Relaxed structures from a DFT study of a free-standing 1.06 nm thick (100) film of TiN (Fm-3m); 5 atomic layers

They can include metastable forms, forms that only their symmetry keeps from distorting, and reference structures, such as a clean host or a free molecule. Many lattices were held, and may come from another functional.

A film (5 N and 5 Ti atoms), relaxed in PBEsol:
10
Lattice="2.9943 0 0 0 2.9943 0 0 0 23.5" pbc="T T F"
N 1.497 1.497 7.494
Ti 0 0 7.663
N 0 0 9.648
Ti 1.497 1.497 9.652
Ti 0 0 11.75
N 1.497 1.497 11.75
Ti 1.497 1.497 13.848
N 0 0 13.852
Ti 0 0 15.837
N 1.497 1.497 16.006

A film (5 N and 5 Ti atoms), relaxed in r2SCAN:
10
Lattice="2.9943 0 0 0 2.9943 0 0 0 23.5" pbc="T T F"
N 1.497 1.497 7.452
Ti 0 0 7.621
N 0 0 9.63
Ti 1.497 1.497 9.626
Ti 0 0 11.75
N 1.497 1.497 11.75
N 0 0 13.87
Ti 1.497 1.497 13.874
Ti 0 0 15.879
N 1.497 1.497 16.048
